Relaxed point defects in Rb2Pb2O3 (I213)

Each is one defect in a periodic cell, named by the atoms that it adds and removes. Nearby atoms may have rearranged, and its site needn't be the most stable one. Unless it was free, the lattice is the bulk crystal's, which may come from another functional.

N in place of one O atom (NO23Pb16Rb16, atomic moments summing to 0.7 μB), loosely relaxed in r2SCAN:
56
Lattice="-8.7655 -8.7655 0 -8.7655 0 -8.7655 0 -8.7655 -8.7655" pbc="T T T"
Rb -17.454 -17.4 -17.436
Pb -15.352 -15.291 -15.37
O -11.161 -13.154 -15.336
Pb -10.954 -10.978 -15.319
O -8.785 -6.598 -15.152
Rb -8.9 -13.028 -13.281
Rb -8.689 -8.893 -13.253
O -15.338 -11.152 -13.15
O -10.967 -10.76 -13.146
Rb -13.036 -13.03 -13.027
Rb -13.272 -8.896 -13.031
Rb -4.436 -8.895 -12.966
O -13.153 -15.33 -11.152
O -10.755 -13.146 -10.955
Pb -10.98 -10.979 -10.979
Pb -15.326 -10.94 -10.982
Pb -6.551 -10.945 -10.972
O -6.77 -8.774 -10.972
O -10.739 -4.382 -10.956
Pb -10.982 -15.315 -10.935
Pb -6.56 -6.595 -10.938
Pb -10.958 -6.549 -10.944
O -13.153 -10.963 -10.757
O -4.374 -10.958 -10.76
Rb -13.034 -13.268 -8.888
Rb -13.219 -8.639 -8.939
Rb -4.516 -8.638 -8.884
Rb -13.014 -4.505 -8.898
O -6.579 -15.109 -8.785
O -10.946 -6.767 -8.775
O -2.204 -6.774 -8.769
O -6.579 -6.384 -8.769
Rb -8.89 -13.275 -8.639
Rb -8.636 -8.643 -8.64
Rb -8.88 -4.498 -8.619
O -8.758 -10.963 -6.778
O -8.789 -2.175 -6.767
Pb -10.932 -10.977 -6.553
Pb -6.586 -10.938 -6.558
N -15.021 -8.761 -6.559
O -6.376 -8.762 -6.572
Pb -10.944 -6.561 -6.602
Pb -6.595 -6.588 -6.596
Pb -2.188 -6.559 -6.599
O -2.398 -4.384 -6.579
Pb -6.59 -2.226 -6.559
O -8.77 -6.584 -6.375
Rb -8.879 -13.035 -4.527
Rb -8.63 -8.891 -4.516
O -10.937 -10.769 -4.379
O -6.593 -2.426 -4.379
Rb -4.255 -4.256 -4.264
O -4.369 -6.581 -2.401
O -6.765 -8.762 -2.183
Pb -6.545 -6.59 -2.191
Pb -2.193 -2.216 -2.211
